Relaxed structures: V3Sb2Se3

A uniaxial stress strained V3Sb2Se3 along [0001]. Positive strain is tensile. Indices refer to the conventional cell of the ordered crystal (P-62m). The atoms and the rest of the lattice relaxed, so that the only stress is the imposed one.

V3Sb2Se3 (P-62m), -1.2% uniaxial strain along [0001], spin-polarized, relaxed in PBEsol (VASP):
{"group": "P-62m", "cell": {"a": 7.189, "c": 3.453}, "sites": [["Sb", "2c", "1/3", "2/3", 0], ["Se", "3g", 0, 0.7356, 0.5], ["V", "3g", 0, 0.3884, 0.5]]}

V3Sb2Se3 (P-62m), +1.2% uniaxial strain along [0001], spin-polarized, relaxed in PBEsol (VASP):
{"group": "P-62m", "cell": {"a": 7.152, "c": 3.537}, "sites": [["Sb", "2c", "1/3", "2/3", 0], ["Se", "3g", 0, 0.736, 0.5], ["V", "3g", 0, 0.3892, 0.5]]}

V3Sb2Se3 (P-62m), +2.4% uniaxial strain along [0001], spin-polarized, relaxed in PBEsol (VASP):
{"group": "P-62m", "cell": {"a": 7.134, "c": 3.579}, "sites": [["Sb", "2c", "1/3", "2/3", 0], ["Se", "3g", 0, 0.7362, 0.5], ["V", "3g", 0, 0.3894, 0.5]]}

V3Sb2Se3 (P-62m), +2.4% uniaxial strain along [0001], other dimensions held, spin-polarized, relaxed in PBEsol (VASP):
{"group": "P-62m", "cell": {"a": 7.171, "c": 3.579}, "sites": [["Sb", "2c", "1/3", "2/3", 0], ["Se", "3g", 0, 0.7351, 0.5], ["V", "3g", 0, 0.3892, 0.5]]}
